Relaxed structures from a DFT study of Ga on B's site at the intrinsic stacking fault on (111) in BN (F-43m)

They can include metastable forms and reference structures, such as a clean host or a free molecule. Learned potentials proposed many of the starting structures, and made any amorphous part.

A guest at one site (B131GaN132), relaxed in r2SCAN:
264
Lattice="7.6573 -4.4209 0 0 8.8419 0 0 0 22.9619" pbc="T T T"
N 3.83 -2.211 1.545
N 6.382 -2.211 1.545
N 0.001 -0.001 1.545
N 2.553 0 1.545
N 5.106 -0.001 1.545
N 1.277 2.21 1.545
N 3.829 2.21 1.545
N 6.382 2.21 1.545
N 0.001 4.42 1.545
N 2.553 4.421 1.545
N 5.106 4.42 1.545
N 1.277 6.631 1.545
B 5.106 -2.948 2.064
B 1.277 -0.737 2.065
B 3.829 -0.737 2.065
B 6.382 -0.737 2.064
B 0.001 1.473 2.065
B 2.553 1.473 2.065
B 5.106 1.473 2.065
B 1.277 3.684 2.065
B 3.829 3.684 2.065
B 6.382 3.684 2.064
B 0.001 5.894 2.064
B 2.553 5.894 2.064
N 5.106 -2.948 3.624
N 1.277 -0.737 3.625
N 3.829 -0.737 3.625
N 6.382 -0.737 3.625
N 0.001 1.473 3.625
N 2.553 1.473 3.626
N 5.105 1.473 3.625
N 1.277 3.683 3.625
N 3.829 3.683 3.625
N 6.382 3.684 3.625
N 0.001 5.894 3.624
N 2.553 5.894 3.625
B 6.382 -3.684 4.144
B 2.553 -1.474 4.144
B 5.106 -1.474 4.144
B 1.277 0.737 4.145
B 3.829 0.737 4.145
B 6.382 0.736 4.144
B 0.001 2.947 4.144
B 2.553 2.947 4.145
B 5.105 2.947 4.144
B 1.277 5.157 4.144
B 3.829 5.157 4.144
B 0.001 7.368 4.144
N 6.382 -3.684 5.703
N 2.553 -1.474 5.705
N 5.105 -1.474 5.703
N 1.277 0.737 5.706
N 3.829 0.737 5.707
N 6.382 0.737 5.703
N 0.001 2.947 5.705
N 2.553 2.947 5.707
N 5.105 2.947 5.705
N 1.277 5.157 5.703
N 3.83 5.157 5.703
N 0.001 7.368 5.703
B 6.381 -2.21 6.222
B 0.001 -0.001 6.224
B 2.553 0.001 6.227
B 5.106 -0.001 6.224
B 1.278 2.21 6.227
B 3.829 2.21 6.227
B 6.383 2.211 6.222
B 0 4.421 6.222
B 2.553 4.421 6.224
B 5.107 4.421 6.222
B 1.277 6.63 6.222
B 3.829 6.63 6.222
N 6.38 -2.209 7.781
N 2.553 -0.001 7.79
N 5.107 -0.001 7.784
N 7.656 0.001 7.781
N 1.277 2.21 7.79
N 3.83 2.21 7.79
N 6.384 2.212 7.781
N 2.553 4.422 7.784
N 5.108 4.422 7.781
N 1.277 6.628 7.781
N 3.829 6.628 7.781
N 0 8.841 7.784
B 5.106 -2.948 8.301
B 7.652 -2.946 8.301
B 3.831 -0.743 8.301
B 6.381 -0.737 8.304
B 2.553 1.473 8.319
B 5.112 1.475 8.301
B 1.273 3.688 8.301
B 3.834 3.688 8.301
B 6.382 3.684 8.304
B 0.001 5.894 8.301
B 2.553 5.894 8.304
B 1.276 8.099 8.301
N 5.106 -2.948 9.863
N 7.643 -2.947 9.855
N 3.836 -0.751 9.855
N 6.384 -0.739 9.869
N 2.553 1.473 9.896
N 5.12 1.474 9.855
N 1.269 3.696 9.855
N 3.838 3.696 9.855
N 6.38 3.682 9.869
N 0.001 5.894 9.863
N 2.553 5.897 9.869
N 1.27 8.091 9.855
B 2.553 -1.472 10.391
B 5.114 -1.484 10.394
B 1.232 0.71 10.374
B 3.875 0.71 10.374
B 6.394 0.734 10.394
B 0.002 2.946 10.391
B 5.104 2.946 10.391
B 7.65 2.937 10.394
B 2.553 2.999 10.374
B 1.273 5.169 10.394
B 3.834 5.169 10.394
B 6.369 5.155 10.394
N 1.09 0.628 11.904
N 4.016 0.629 11.904
N 2.553 3.163 11.904
N 2.553 -1.463 11.971
N 5.133 -1.504 11.977
N 6.421 0.728 11.977
N 0.011 2.941 11.971
N 5.096 2.941 11.971
N 7.631 2.917 11.977
N 6.343 5.149 11.977
N 1.265 5.196 11.977
N 3.842 5.196 11.977
B 7.608 -2.972 12.495
B 5.106 -2.948 12.508
B 3.876 -0.768 12.495
B 6.397 -0.746 12.505
B 5.156 1.449 12.495
Ga 2.553 1.473 12.512
B 1.273 3.739 12.495
B 3.833 3.739 12.495
B 6.367 3.675 12.505
B 0.001 5.894 12.508
B 2.553 5.911 12.505
B 1.231 8.074 12.495
N 5.106 -2.948 14.091
N 3.834 -0.736 14.089
N 6.386 -0.74 14.085
N 0 1.468 14.089
N 5.107 1.468 14.089
N 1.281 3.687 14.089
N 3.826 3.687 14.089
N 6.378 3.681 14.085
N 0.001 5.894 14.091
N 2.553 5.899 14.086
N 1.272 8.106 14.089
N 2.553 1.473 14.306
B 2.553 -1.472 14.609
B 5.109 -1.475 14.615
B 6.385 0.734 14.615
B 0.003 2.946 14.609
B 5.104 2.946 14.609
B 7.654 2.946 14.615
B 1.278 5.161 14.615
B 3.829 5.161 14.615
B 6.379 5.155 14.615
B 1.265 0.729 14.67
B 3.842 0.729 14.67
B 2.553 2.961 14.67
N 2.553 -1.472 16.178
N 5.109 -1.475 16.18
N 1.259 0.726 16.215
N 3.848 0.726 16.215
N 6.384 0.734 16.18
N 0.003 2.946 16.178
N 5.104 2.946 16.178
N 7.655 2.946 16.18
N 2.553 2.968 16.215
N 1.278 5.161 16.18
N 3.828 5.161 16.18
N 6.38 5.155 16.18
B 3.831 -2.209 16.699
B 6.383 -2.213 16.699
B 2.553 -0.005 16.717
B 5.114 -0.005 16.716
B 1.273 2.212 16.716
B 3.834 2.212 16.716
B 6.381 2.208 16.699
B 0.003 4.421 16.699
B 2.553 4.43 16.716
B 5.104 4.421 16.699
B 7.65 4.416 16.716
B 1.276 6.633 16.699
N 3.83 -2.209 18.264
N 6.383 -2.212 18.264
N 2.553 -0.003 18.272
N 5.112 -0.004 18.273
N 1.275 2.211 18.272
N 3.831 2.211 18.272
N 6.381 2.209 18.264
N 0.002 4.42 18.264
N 2.553 4.428 18.273
N 5.104 4.42 18.264
N 7.652 4.417 18.273
N 1.277 6.632 18.264
B 5.106 -2.948 18.783
B 7.656 -2.949 18.789
B 3.832 -0.739 18.789
B 6.385 -0.739 18.788
B 2.553 1.473 18.789
B 5.108 1.472 18.789
B 1.277 3.686 18.789
B 3.83 3.686 18.789
B 6.379 3.682 18.788
B 0.001 5.894 18.783
B 2.553 5.897 18.788
B 1.275 8.103 18.789
N 5.106 -2.948 20.346
N 3.83 -0.738 20.348
N 6.384 -0.738 20.348
N 0 1.473 20.348
N 2.553 1.473 20.349
N 5.107 1.473 20.348
N 1.277 3.685 20.348
N 3.83 3.685 20.348
N 6.38 3.683 20.348
N 0.001 5.894 20.346
N 2.553 5.896 20.348
N 1.276 8.104 20.348
B 2.553 -1.474 20.868
B 5.107 -1.475 20.867
B 1.277 0.736 20.867
B 3.83 0.736 20.867
B 6.383 0.736 20.867
B 0.001 2.947 20.868
B 2.553 2.947 20.867
B 5.105 2.947 20.868
B 1.277 5.158 20.867
B 3.83 5.158 20.867
B 6.381 5.157 20.867
B 0 7.367 20.867
N 6.382 -3.685 22.427
N 2.553 -1.474 22.428
N 5.106 -1.474 22.427
N 1.277 0.736 22.428
N 3.83 0.736 22.428
N 6.382 0.736 22.427
N 0.001 2.947 22.428
N 2.553 2.947 22.428
N 5.105 2.947 22.428
N 1.277 5.158 22.427
N 3.83 5.158 22.427
N 0 7.368 22.427
B 3.83 -2.211 22.947
B 6.382 -2.211 22.947
B 0.001 -0.001 22.947
B 2.553 0 22.947
B 5.106 -0.001 22.947
B 1.277 2.21 22.947
B 3.829 2.21 22.947
B 6.382 2.21 22.947
B 0.001 4.42 22.947
B 2.553 4.421 22.947
B 5.105 4.42 22.947
B 1.277 6.631 22.947

A guest at one site (B131GaN132), relaxed in r2SCAN:
264
Lattice="7.6573 -4.4209 0 0 8.8419 0 0 0 22.9619" pbc="T T T"
N 3.829 -2.21 1.541
N 6.382 -2.211 1.541
N 0.001 0 1.541
N 2.553 0 1.541
N 5.105 0 1.541
N 1.277 2.21 1.541
N 3.829 2.21 1.541
N 6.382 2.21 1.541
N 0.001 4.421 1.541
N 2.553 4.421 1.541
N 5.106 4.421 1.541
N 1.277 6.631 1.541
B 5.105 -2.947 2.06
B 1.277 -0.737 2.06
B 3.829 -0.736 2.059
B 6.382 -0.737 2.06
B 0.001 1.474 2.06
B 2.553 1.474 2.06
B 5.106 1.474 2.06
B 1.277 3.683 2.059
B 3.829 3.684 2.06
B 6.382 3.684 2.059
B 0.001 5.894 2.06
B 2.553 5.894 2.06
N 5.105 -2.947 3.621
N 1.277 -0.736 3.621
N 3.828 -0.736 3.618
N 6.381 -0.737 3.621
N 0.001 1.474 3.621
N 2.553 1.474 3.621
N 5.106 1.474 3.621
N 1.277 3.683 3.618
N 3.83 3.684 3.621
N 6.383 3.685 3.618
N 0.001 5.894 3.621
N 2.553 5.894 3.621
B 6.382 -3.684 4.139
B 2.553 -1.473 4.139
B 5.102 -1.472 4.137
B 1.277 0.737 4.142
B 3.829 0.737 4.139
B 6.382 0.737 4.14
B 0.001 2.947 4.139
B 2.553 2.947 4.139
B 5.109 2.949 4.137
B 1.277 5.154 4.137
B 3.829 5.158 4.14
B 0.001 7.368 4.139
N 6.381 -3.683 5.7
N 5.099 -1.47 5.695
N 7.656 -1.474 5.7
N 1.277 0.737 5.705
N 3.83 0.738 5.7
N 6.382 0.737 5.703
N 2.554 2.947 5.7
N 5.112 2.951 5.695
N 1.277 5.15 5.695
N 3.829 5.158 5.703
N 0.002 7.367 5.7
N 2.552 7.367 5.7
B 3.825 -2.209 6.22
B 6.37 -2.204 6.21
B 0 0 6.223
B 2.553 0 6.223
B 5.103 0.003 6.22
B 1.277 2.211 6.223
B 3.84 2.217 6.21
B 6.385 2.212 6.22
B 0 4.417 6.22
B 2.554 4.417 6.22
B 5.108 4.424 6.22
B 1.277 6.619 6.21
N 6.358 -2.197 7.757
N 2.555 -0.001 7.789
N 5.101 0.006 7.785
N 7.655 -0.006 7.785
N 1.277 2.213 7.789
N 3.853 2.224 7.757
N 6.389 2.211 7.785
N 2.556 4.415 7.785
N 5.109 4.427 7.785
N 7.656 4.42 7.789
N 1.277 6.604 7.757
N 3.822 6.632 7.785
B 5.093 -2.941 8.302
B 7.617 -2.924 8.282
B 3.826 -0.735 8.309
B 6.37 -0.729 8.302
B 2.594 1.497 8.282
B 5.118 1.48 8.302
B 1.277 3.681 8.309
B 3.841 3.692 8.302
B 6.385 3.686 8.309
B 0 5.88 8.302
B 2.553 5.88 8.302
B 1.277 8.058 8.282
N 7.479 -2.844 9.804
N 2.732 1.577 9.804
N 1.277 7.898 9.804
N 3.821 -0.732 9.875
N 6.354 -0.711 9.875
N 7.649 1.437 9.875
N 5.142 1.484 9.875
N 1.277 3.675 9.875
N 3.857 3.71 9.875
N 6.39 3.689 9.875
N 2.562 5.858 9.875
N 5.069 5.905 9.875
B 5.09 -1.465 10.403
B 7.612 -1.443 10.392
Ga 1.277 0.737 10.416
B 6.382 0.737 10.401
B 3.878 0.761 10.392
B 7.655 2.893 10.392
B 2.599 2.977 10.392
B 5.121 2.956 10.403
B 1.277 5.14 10.403
B 3.829 5.158 10.401
B 6.333 5.182 10.392
B 2.556 7.314 10.392
N 6.382 -3.679 11.987
N 5.102 -1.472 11.984
N 7.654 -1.476 11.987
N 3.83 0.742 11.987
N 6.382 0.737 11.986
N 2.557 2.945 11.987
N 5.109 2.949 11.984
N 1.277 5.154 11.984
N 3.829 5.158 11.986
N 0.005 7.366 11.987
N 2.549 7.366 11.987
N 1.277 0.737 12.204
B 5.103 -2.946 12.517
B 3.828 -0.736 12.513
B 6.379 -0.735 12.517
B 5.108 1.475 12.517
B 1.277 3.682 12.513
B 3.832 3.686 12.517
B 6.383 3.685 12.513
B 0 5.891 12.517
B 2.553 5.891 12.517
B 7.646 -2.94 12.573
B 2.565 1.481 12.573
B 1.277 8.091 12.573
N 5.102 -2.946 14.094
N 7.641 -2.938 14.131
N 3.827 -0.735 14.094
N 6.379 -0.735 14.094
N 2.57 1.483 14.131
N 5.109 1.475 14.094
N 1.277 3.681 14.094
N 3.832 3.686 14.094
N 6.385 3.686 14.094
N 0 5.891 14.094
N 2.553 5.891 14.094
N 1.277 8.086 14.131
B 5.103 -1.472 14.617
B 7.653 -1.469 14.63
B 1.277 0.737 14.641
B 3.836 0.738 14.63
B 6.382 0.737 14.617
B 5.108 2.949 14.617
B 7.656 2.941 14.63
B 2.558 2.952 14.63
B 1.277 5.155 14.617
B 3.829 5.158 14.617
B 6.375 5.159 14.63
B 2.555 7.362 14.63
N 2.557 -1.477 16.187
N 5.106 -1.474 16.181
N 1.277 0.737 16.192
N 3.834 0.735 16.187
N 6.382 0.737 16.181
N 5.105 2.947 16.181
N 7.654 2.944 16.187
N 0 2.952 16.187
N 2.554 2.952 16.187
N 1.277 5.158 16.181
N 3.829 5.158 16.181
N 6.378 5.156 16.187
B 3.831 -2.212 16.704
B 6.381 -2.21 16.704
B 2.556 -0.002 16.707
B 5.107 -0.001 16.704
B 1.277 2.213 16.707
B 3.831 2.211 16.704
B 6.38 2.209 16.704
B 0.001 4.423 16.704
B 2.553 4.423 16.704
B 5.104 4.42 16.704
B 7.655 4.419 16.707
B 1.277 6.63 16.704
N 3.831 -2.211 18.264
N 6.381 -2.21 18.264
N 0 -0.001 18.265
N 2.554 -0.001 18.265
N 5.107 -0.001 18.264
N 1.277 2.211 18.265
N 3.83 2.211 18.264
N 6.381 2.21 18.264
N 0.001 4.422 18.264
N 2.553 4.422 18.264
N 5.104 4.42 18.264
N 1.277 6.631 18.264
B 5.106 -2.948 18.784
B 1.277 -0.737 18.784
B 3.83 -0.737 18.784
B 6.382 -0.737 18.784
B 0 1.474 18.784
B 2.554 1.474 18.784
B 5.106 1.473 18.784
B 1.277 3.685 18.784
B 3.829 3.684 18.784
B 6.381 3.683 18.784
B 0 5.895 18.784
B 2.553 5.895 18.784
N 5.106 -2.948 20.344
N 1.277 -0.737 20.344
N 3.83 -0.737 20.344
N 6.382 -0.737 20.344
N 0.001 1.474 20.344
N 2.553 1.474 20.344
N 5.105 1.473 20.344
N 1.277 3.685 20.344
N 3.829 3.684 20.344
N 6.381 3.684 20.344
N 0.001 5.895 20.344
N 2.553 5.895 20.344
B 6.382 -3.684 20.863
B 2.553 -1.474 20.863
B 5.106 -1.474 20.863
B 1.277 0.737 20.863
B 3.829 0.737 20.863
B 6.382 0.737 20.863
B 0.001 2.947 20.863
B 2.553 2.947 20.863
B 5.105 2.947 20.863
B 1.277 5.158 20.863
B 3.829 5.158 20.863
B 0.001 7.368 20.863
N 6.382 -3.684 22.423
N 2.553 -1.474 22.423
N 5.106 -1.474 22.424
N 1.277 0.737 22.423
N 3.829 0.737 22.423
N 6.382 0.737 22.423
N 0.001 2.947 22.423
N 2.553 2.947 22.423
N 5.105 2.947 22.424
N 1.277 5.158 22.424
N 3.829 5.158 22.423
N 0.001 7.368 22.423
B 3.829 -2.211 22.943
B 6.382 -2.211 22.943
B 0.001 0 22.942
B 2.553 0 22.942
B 5.106 0 22.943
B 1.277 2.21 22.942
B 3.829 2.21 22.943
B 6.382 2.21 22.943
B 0.001 4.421 22.943
B 2.553 4.421 22.943
B 5.105 4.421 22.943
B 1.277 6.631 22.943

A guest at one site (B131GaN132), relaxed in r2SCAN:
264
Lattice="7.6573 -4.4209 0 0 8.8419 0 0 0 22.9619" pbc="T T T"
N 3.829 -2.211 1.55
N 0 -0.001 1.55
N 2.553 -0.001 1.55
N 5.106 -0.001 1.55
N 1.277 2.21 1.55
N 6.381 2.21 1.55
N 0 4.421 1.55
N 2.553 4.421 1.55
N 5.105 4.42 1.55
N 6.382 -2.211 1.55
N 3.829 2.21 1.55
N 1.277 6.631 1.55
B 5.105 -2.948 2.069
B 1.277 -0.737 2.069
B 3.829 -0.738 2.069
B 6.382 -0.738 2.069
B 0.001 1.473 2.069
B 2.553 1.473 2.069
B 5.105 1.473 2.069
B 1.277 3.684 2.069
B 3.829 3.683 2.069
B 6.381 3.683 2.069
B 0 5.894 2.069
B 2.553 5.894 2.069
N 5.106 -2.948 3.629
N 1.277 -0.737 3.629
N 3.829 -0.738 3.629
N 6.382 -0.738 3.629
N 0.001 1.473 3.629
N 2.553 1.473 3.629
N 5.105 1.473 3.629
N 1.277 3.684 3.629
N 3.829 3.683 3.629
N 6.381 3.683 3.629
N 0 5.894 3.629
N 2.553 5.894 3.629
B 6.382 -3.685 4.148
B 2.553 -1.474 4.148
B 5.106 -1.474 4.148
B 1.277 0.736 4.149
B 3.829 0.736 4.148
B 6.382 0.736 4.148
B 0.001 2.946 4.148
B 2.553 2.946 4.148
B 5.105 2.946 4.148
B 1.277 5.157 4.148
B 3.829 5.157 4.148
B 0.001 7.368 4.148
N 6.382 -3.685 5.709
N 2.553 -1.474 5.709
N 5.106 -1.474 5.709
N 1.277 0.736 5.709
N 3.829 0.736 5.709
N 6.382 0.736 5.708
N 0.001 2.946 5.709
N 2.553 2.946 5.709
N 5.105 2.946 5.709
N 1.277 5.157 5.709
N 3.829 5.157 5.708
N 0.001 7.368 5.709
B 3.829 -2.211 6.227
B 6.382 -2.211 6.228
B 0.001 -0.001 6.229
B 2.553 -0.001 6.229
B 5.105 -0.001 6.227
B 1.277 2.209 6.229
B 3.829 2.21 6.228
B 6.382 2.21 6.227
B 0 4.42 6.227
B 2.553 4.42 6.227
B 5.105 4.42 6.227
B 1.277 6.631 6.228
N 3.829 -2.211 7.787
N 6.382 -2.211 7.789
N 0.001 -0.001 7.79
N 2.553 -0.001 7.79
N 5.105 0 7.787
N 1.277 2.21 7.79
N 3.829 2.21 7.789
N 6.382 2.21 7.787
N 0 4.42 7.787
N 2.553 4.42 7.787
N 5.105 4.421 7.787
N 1.277 6.631 7.789
B 5.105 -2.947 8.306
B 1.277 -0.737 8.31
B 3.83 -0.738 8.306
B 6.381 -0.737 8.306
B 0.001 1.472 8.31
B 2.552 1.472 8.31
B 5.106 1.474 8.306
B 1.277 3.684 8.306
B 3.83 3.684 8.306
B 6.381 3.683 8.306
B 0.001 5.893 8.306
B 2.553 5.893 8.306
N 5.104 -2.947 9.865
N 1.277 -0.738 9.873
N 3.831 -0.739 9.864
N 6.38 -0.736 9.865
N 0 1.473 9.873
N 2.553 1.473 9.873
N 5.107 1.474 9.865
N 1.277 3.686 9.864
N 3.831 3.685 9.865
N 6.38 3.682 9.864
N 0 5.892 9.865
N 2.553 5.892 9.865
B 5.105 -1.474 10.392
B 7.656 -1.468 10.388
B 1.277 0.736 10.405
B 3.835 0.734 10.388
B 6.382 0.736 10.39
B 5.105 2.947 10.392
B 7.653 2.942 10.388
B 2.554 2.953 10.388
B 1.277 5.157 10.392
B 3.829 5.157 10.39
B 6.376 5.155 10.388
B 2.558 7.363 10.388
N 5.104 -1.473 11.969
N 7.652 -1.46 11.954
N 1.277 0.736 11.995
N 3.845 0.734 11.954
N 6.382 0.736 11.964
N 5.107 2.948 11.969
N 7.649 2.934 11.954
N 2.559 2.961 11.954
N 1.277 5.155 11.969
N 3.829 5.157 11.964
N 6.366 5.155 11.954
N 2.562 7.355 11.954
B 7.611 -2.921 12.475
B 3.828 -0.737 12.494
B 6.373 -0.728 12.497
B 2.599 1.5 12.475
B 5.118 1.475 12.497
B 7.653 1.461 12.497
B 1.277 3.682 12.494
B 3.837 3.693 12.497
B 6.382 3.684 12.494
B 2.557 5.882 12.497
B 5.093 5.896 12.497
B 1.277 8.051 12.475
N 7.47 -2.84 14.004
N 2.741 1.581 14.004
N 1.277 7.887 14.004
N 3.82 -0.732 14.072
N 6.355 -0.708 14.08
N 7.645 1.435 14.08
N 5.144 1.481 14.08
N 1.277 3.673 14.072
N 3.855 3.713 14.08
N 6.39 3.688 14.072
N 2.565 5.856 14.08
N 5.067 5.902 14.08
B 5.091 -1.466 14.604
B 7.615 -1.441 14.594
Ga 1.277 0.736 14.6
B 6.382 0.736 14.607
B 3.879 0.757 14.594
B 7.651 2.893 14.594
B 2.596 2.98 14.594
B 5.119 2.955 14.604
B 1.277 5.141 14.604
B 3.829 5.157 14.607
B 6.331 5.178 14.594
B 2.56 7.314 14.594
N 6.38 -3.681 16.175
N 5.101 -1.472 16.172
N 7.654 -1.475 16.175
N 3.83 0.74 16.175
N 6.382 0.736 16.177
N 2.557 2.946 16.175
N 5.11 2.949 16.172
N 1.277 5.152 16.172
N 3.829 5.157 16.177
N 0.003 7.365 16.175
N 2.55 7.365 16.175
N 1.277 0.736 16.393
B 6.379 -2.209 16.697
B 5.106 0 16.698
B 3.832 2.212 16.697
B 6.382 2.209 16.698
B 0 4.42 16.698
B 2.554 4.42 16.698
B 5.105 4.421 16.698
B 1.277 6.627 16.697
B 3.828 6.63 16.698
B 2.564 -0.007 16.751
B 1.277 2.222 16.751
B 7.647 4.414 16.751
N 3.831 -2.212 18.265
N 6.381 -2.211 18.264
N 2.571 -0.011 18.298
N 5.107 -0.002 18.265
N 1.277 2.231 18.298
N 3.83 2.21 18.264
N 6.38 2.209 18.265
N 0.001 4.422 18.265
N 2.553 4.422 18.265
N 5.104 4.419 18.265
N 7.64 4.41 18.298
N 1.277 6.63 18.264
B 7.653 -2.945 18.8
B 3.837 -0.742 18.8
B 6.383 -0.737 18.785
B 2.558 1.476 18.8
B 5.106 1.472 18.785
B 1.277 3.693 18.8
B 3.828 3.684 18.785
B 6.374 3.679 18.8
B -0.001 5.894 18.785
B 2.554 5.894 18.785
B 5.105 5.893 18.785
B 1.277 8.099 18.8
N 6.383 -0.737 20.349
N 5.105 1.472 20.349
N 3.828 3.683 20.349
N 0 5.895 20.349
N 2.553 5.895 20.349
N 5.106 5.893 20.349
N 7.656 -2.947 20.356
N 3.835 -0.741 20.357
N 2.555 1.474 20.356
N 1.277 3.69 20.357
N 6.376 3.68 20.357
N 1.277 8.102 20.356
B 2.555 -1.476 20.873
B 5.108 -1.476 20.872
B 1.277 0.736 20.873
B 3.831 0.735 20.873
B 6.382 0.736 20.868
B 0 2.949 20.873
B 2.553 2.949 20.873
B 5.103 2.945 20.872
B 7.656 2.945 20.873
B 1.277 5.16 20.872
B 3.829 5.157 20.868
B 6.379 5.156 20.873
N 2.554 -1.475 22.433
N 5.107 -1.475 22.433
N 1.277 0.736 22.432
N 3.83 0.736 22.433
N 6.382 0.736 22.43
N 0 2.947 22.433
N 2.553 2.947 22.433
N 5.104 2.946 22.433
N 1.277 5.159 22.433
N 3.829 5.157 22.43
N 6.381 5.157 22.433
N 0 7.367 22.433
B 3.83 -2.212 22.951
B 6.382 -2.211 22.952
B 2.553 -0.001 22.951
B 5.106 -0.001 22.951
B 1.277 2.21 22.951
B 3.829 2.21 22.952
B 6.381 2.209 22.951
B 0 4.421 22.951
B 2.553 4.421 22.951
B 5.105 4.42 22.951
B 1.277 6.631 22.952
B 0 8.841 22.951
